Tetragonal Mg2CdP2 from first principles

This crystal was derived from Mg2CdAs2 (P-4m2; itself a randomly generated crystal) by replacing As by P.

How was it computed?
VASP relaxed the cell in PBEsol, with PBE PAW potentials (Mg, P, Cd), a 450 eV cutoff, Gaussian smearing of 0.1 eV. That geometry also served for r2SCAN (VASP). A copy was also relaxed with the machine-learned potential MACE-MPA-0.

Computing times, on virtual CPUs of a shared server
Method | k-points | One run
PBEsol (VASP) | 10×10×6 | 2.5 min on 1 CPU
r2SCAN (VASP) | 10×10×6 | 12 min on 1 CPU
MACE-MPA-0 | n/a | under 1 s on 1 CPU
One run is the wall time to compute the 5-atom cell from scratch, at fixed geometry with those k-points, plus any analysis of its bands, orbitals and charges, which differs between methods.

The density of states is a broadened average over interpolated bands, and can be 20% or more from the value at the Fermi level itself. The formation energy's elemental references include orthorhombic P.

Where are the atoms?
Tetragonal, P-4m2 (No. 115), with a = 3.774 Å, c = 6.801 Å
Mg 2g (0, 1/2, 0.149)
P 2g (1/2, 0, 0.233)
Cd 1d (0, 0, 1/2)

What is known of its stability?
At 0 K, MACE-MPA-0 finds no imaginary vibration in a supercell of 40 atoms.

What does the calculation predict?
Property | Method and value
Band gap (eV) | PBEsol gives 0.00, r2SCAN gives 0.30
Formation energy (eV/atom) | PBEsol gives −0.379, MACE-MPA-0 gives −0.363
Volume per atom (Å³) | PBEsol gives 19.37, MACE-MPA-0 gives 19.98
Bulk modulus (GPa) | MACE-MPA-0 gives 62
Density of states within 0.4 eV of E_F (states/eV per atom) | PBEsol gives 0.11

It has no band gap in PBEsol, and the states at the Fermi level are mainly P p.